Relaxed surfaces of As2Te2Se (R-3m)

Miller indices refer to the conventional cell with roughly a = 4.0 Å, c = 31.2 Å. A slab's termination, or an adsorbate's site, needn't be the most stable one. Unless it was free, the lattice is the bulk crystal's, which may come from another functional.

A (0001) slab (2 As, 1 Se and 2 Te atoms), relaxed in r2SCAN+rVV10:
5
Lattice="3.954 0 0 -1.977 3.4243 0 0 0 20.8301" pbc="T T F"
Te 0 0 7.13
As 1.977 1.141 8.745
Se 0 2.283 10.415
As 0 0 12.085
Te 1.977 1.141 13.7

A (0001) slab with H added as an adsorbate (6 As, 1 H, 3 Se and 6 Te atoms, net moment 0.6 μB), relaxed in r2SCAN+rVV10 with the first 9 atoms held:
16
Lattice="0 6.8486 0 -5.931 3.4243 0 0 0 20.8301" pbc="T T F"
Te 0 0 5.88
Te -1.977 3.424 5.88
Te -3.954 6.849 5.88
As -1.977 1.141 7.495
As -3.954 4.566 7.495
As 0 4.566 7.495
Se -3.954 2.283 9.165
Se 0 2.283 9.165
Se -1.977 5.707 9.165
As -1.976 3.426 10.643
As -3.952 6.849 10.643
As -5.928 3.426 12.295
Te -2.358 1.366 12.553
Te -3.567 4.79 12.551
Te -5.928 7.548 12.553
H -5.926 3.427 13.813

A (0001) slab with H added as an adsorbate (6 As, 1 H, 3 Se and 6 Te atoms, net moment 1 μB), relaxed in r2SCAN+rVV10 with the first 9 atoms held:
16
Lattice="0 6.8486 0 -5.931 3.4243 0 0 0 20.8301" pbc="T T F"
Te 0 0 5.88
Te -1.977 3.424 5.88
Te -3.954 6.849 5.88
As -1.977 1.141 7.495
As -3.954 4.566 7.495
As 0 4.566 7.495
Se -3.954 2.283 9.165
Se 0 2.283 9.165
Se -1.977 5.707 9.165
As -1.881 3.37 10.801
As -0.06 6.827 10.836
As -3.965 6.912 10.834
Te -0.041 4.592 12.43
Te -2.021 8.012 12.43
Te -4.08 4.636 12.608
H -5.401 5.401 13.395

A (0001) slab with H added as an adsorbate (6 As, 1 H, 3 Se and 6 Te atoms, net moment 1 μB), relaxed in r2SCAN+rVV10 with the first 9 atoms held:
16
Lattice="0 6.8486 0 -5.931 3.4243 0 0 0 20.8301" pbc="T T F"
Te 0 0 5.88
Te -1.977 3.424 5.88
Te -3.954 6.849 5.88
As -1.977 1.141 7.495
As -3.954 4.566 7.495
As 0 4.566 7.495
Se -3.954 2.283 9.165
Se 0 2.283 9.165
Se -1.977 5.707 9.165
H -5.202 3.003 10.076
As -2.151 3.521 10.897
As -4.123 6.953 10.9
As -0.311 0.182 11.196
Te -0.16 4.632 12.515
Te -4.09 4.672 12.515
Te -2.479 1.431 12.753

A (0001) slab (6 As, 3 Se and 6 Te atoms), relaxed in r2SCAN+rVV10 with the first 9 atoms held:
15
Lattice="0 6.8486 0 -5.931 3.4243 0 0 0 20.8301" pbc="T T F"
Te 0 0 5.88
Te -1.977 3.424 5.88
Te -3.954 6.849 5.88
As -1.977 1.141 7.495
As -3.954 4.566 7.495
As 0 4.566 7.495
Se -3.954 2.283 9.165
Se 0 2.283 9.165
Se -1.977 5.707 9.165
As -1.983 3.42 10.837
As -3.961 6.846 10.837
As -0.008 6.844 10.843
Te -3.96 4.562 12.447
Te -0.008 4.558 12.45
Te -1.988 7.987 12.45

A (0001) slab (6 As, 3 Se and 6 Te atoms), relaxed in HSE06+D4 with the first 9 atoms held:
15
Lattice="0 6.8486 0 -5.931 3.4243 0 0 0 20.8301" pbc="T T F"
Te 0 0 5.88
Te -1.977 3.424 5.88
Te -3.954 6.849 5.88
As -1.977 1.141 7.495
As -3.954 4.566 7.495
As 0 4.566 7.495
Se -3.954 2.283 9.165
Se 0 2.283 9.165
Se -1.977 5.707 9.165
As 0 0 10.76
As -1.977 3.424 10.76
As -3.954 6.849 10.76
Te -1.977 1.141 12.35
Te -3.954 4.566 12.35
Te 0 4.566 12.35

A (0001) slab with H added as an adsorbate (6 As, 1 H, 3 Se and 6 Te atoms), relaxed in HSE06+D4 with the first 9 atoms held:
16
Lattice="0 6.8486 0 -5.931 3.4243 0 0 0 20.8301" pbc="T T F"
Te 0 0 5.88
Te -1.977 3.424 5.88
Te -3.954 6.849 5.88
As -1.977 1.141 7.495
As -3.954 4.566 7.495
As 0 4.566 7.495
Se -3.954 2.283 9.165
Se 0 2.283 9.165
Se -1.977 5.707 9.165
As -1.961 3.431 10.567
As -3.94 6.859 10.567
As -5.867 3.461 12.228
Te -0.013 4.146 12.44
Te -2.347 8.189 12.44
Te -3.464 4.848 12.459
H -5.87 3.46 13.749

A (0001) slab with H added as an adsorbate (6 As, 1 H, 3 Se and 6 Te atoms, net moment 1 μB), relaxed in HSE06+D4 with the first 9 atoms held:
16
Lattice="0 6.8486 0 -5.931 3.4243 0 0 0 20.8301" pbc="T T F"
Te 0 0 5.88
Te -1.977 3.424 5.88
Te -3.954 6.849 5.88
As -1.977 1.141 7.495
As -3.954 4.566 7.495
As 0 4.566 7.495
Se -3.954 2.283 9.165
Se 0 2.283 9.165
Se -1.977 5.707 9.165
As -1.887 3.373 10.722
As -3.951 6.917 10.75
As -0.057 6.813 10.751
Te -0.023 4.592 12.331
Te -2.012 7.997 12.331
Te -4.083 4.64 12.496
H -5.419 5.412 13.238
